Relaxed structures: TiN(001) on TiO2(100) (rutile structure)

The metal film is strained to fit the substrate, and the learned potential PET-MAD placed it. DFT then relaxed the substrate's upper half and the film's two nearest planes, with the rest of the film rigid.

The substrate's slab alone (48 O and 24 Ti atoms), relaxed in r2SCAN+rVV10:
72
Lattice="0 8.8555 0 -9.1667 0 0 0 0 28.6325" pbc="T T F"
O -7.551 0 5.5
O -2.967 0 5.5
O -7.551 2.952 5.5
O -2.967 2.952 5.5
O -7.551 5.904 5.5
O -2.967 5.904 5.5
Ti -7.053 1.476 6.474
Ti -2.47 1.476 6.474
Ti -7.053 4.428 6.474
Ti -2.47 4.428 6.474
Ti -7.053 7.38 6.474
Ti -2.47 7.38 6.474
O -5.864 -0.001 7.274
O -1.281 -0.001 7.274
O -5.864 2.951 7.274
O -1.281 2.951 7.274
O -5.864 5.903 7.274
O -1.281 5.903 7.274
O -8.244 1.476 7.854
O -3.66 1.476 7.854
O -8.244 4.428 7.854
O -3.66 4.428 7.854
O -8.244 7.38 7.854
O -3.66 7.38 7.854
Ti -4.718 0.001 8.718
Ti -0.134 0.001 8.718
Ti -4.718 2.953 8.718
Ti -0.134 2.953 8.718
Ti -4.718 5.904 8.718
Ti -0.134 5.904 8.718
O -5.48 1.476 9.639
O -0.897 1.476 9.639
O -5.48 4.428 9.639
O -0.897 4.428 9.639
O -5.48 7.38 9.639
O -0.897 7.38 9.639
O -7.781 0 10.172
O -3.198 0 10.172
O -7.781 2.952 10.172
O -3.198 2.952 10.172
O -7.781 5.904 10.172
O -3.198 5.904 10.172
Ti -7.004 1.476 11.079
Ti -2.421 1.476 11.079
Ti -7.004 4.427 11.079
Ti -2.421 4.427 11.079
Ti -7.004 7.379 11.079
Ti -2.421 7.379 11.079
O -5.937 0 11.932
O -1.354 0 11.932
O -5.937 2.952 11.932
O -1.354 2.952 11.932
O -5.937 5.904 11.932
O -1.354 5.904 11.932
O -8.14 1.476 12.531
O -3.557 1.476 12.531
O -8.14 4.428 12.531
O -3.557 4.428 12.531
O -8.14 7.38 12.531
O -3.557 7.38 12.531
Ti -4.754 0 13.32
Ti -0.171 0 13.32
Ti -4.754 2.952 13.32
Ti -0.171 2.952 13.32
Ti -4.754 5.904 13.32
Ti -0.171 5.904 13.32
O -5.258 1.476 14.29
O -0.674 1.476 14.29
O -5.258 4.428 14.29
O -0.674 4.428 14.29
O -5.258 7.38 14.29
O -0.674 7.38 14.29

The strained film alone (40 N and 40 Ti atoms), relaxed in r2SCAN+rVV10:
80
Lattice="0 8.8555 0 -9.1667 0 0 0 0 28.6325" pbc="T T F"
N -4.854 0.058 16.347
N -2.104 0.944 16.347
N -8.521 1.829 16.347
N -5.77 2.715 16.347
N -3.02 3.601 16.347
N -0.27 4.486 16.347
N -6.687 5.372 16.347
N -3.937 6.257 16.347
N -1.187 7.143 16.347
N -7.604 8.028 16.347
Ti -0.27 0.058 16.546
Ti -6.687 0.944 16.546
Ti -3.937 1.829 16.546
Ti -1.187 2.715 16.546
Ti -7.604 3.601 16.546
Ti -4.854 4.486 16.546
Ti -2.104 5.372 16.546
Ti -8.52 6.257 16.546
Ti -5.77 7.143 16.546
Ti -3.02 8.028 16.546
Ti -4.853 0.059 18.582
N -0.27 0.059 18.595
N -6.687 0.944 18.595
Ti -2.103 0.944 18.582
Ti -8.52 1.83 18.582
N -3.937 1.83 18.595
Ti -5.77 2.715 18.582
N -1.187 2.715 18.595
N -7.603 3.601 18.595
Ti -3.02 3.601 18.582
N -4.853 4.487 18.595
Ti -0.27 4.487 18.582
Ti -6.687 5.372 18.582
N -2.103 5.372 18.595
N -8.52 6.258 18.595
Ti -3.937 6.258 18.582
N -5.77 7.143 18.595
Ti -1.187 7.143 18.582
Ti -7.603 8.029 18.582
N -3.02 8.029 18.595
N -4.854 0.059 20.764
Ti -0.27 0.059 20.764
Ti -6.687 0.944 20.764
N -2.104 0.944 20.764
N -8.52 1.83 20.764
Ti -3.937 1.83 20.764
N -5.77 2.715 20.764
Ti -1.187 2.715 20.764
Ti -7.604 3.601 20.764
N -3.02 3.601 20.764
Ti -4.854 4.487 20.764
N -0.27 4.487 20.764
N -6.687 5.372 20.764
Ti -2.104 5.372 20.764
Ti -8.52 6.258 20.764
N -3.937 6.258 20.764
Ti -5.77 7.143 20.764
N -1.187 7.143 20.764
N -7.604 8.029 20.764
Ti -3.02 8.029 20.764
Ti -4.854 0.059 22.877
N -0.27 0.059 22.877
N -6.687 0.944 22.877
Ti -2.104 0.944 22.877
Ti -8.52 1.83 22.877
N -3.937 1.83 22.877
Ti -5.77 2.715 22.877
N -1.187 2.715 22.877
N -7.604 3.601 22.877
Ti -3.02 3.601 22.877
N -4.854 4.487 22.877
Ti -0.27 4.487 22.877
Ti -6.687 5.372 22.877
N -2.104 5.372 22.877
N -8.52 6.258 22.877
Ti -3.937 6.258 22.877
N -5.77 7.143 22.877
Ti -1.187 7.143 22.877
Ti -7.604 8.029 22.877
N -3.02 8.029 22.877
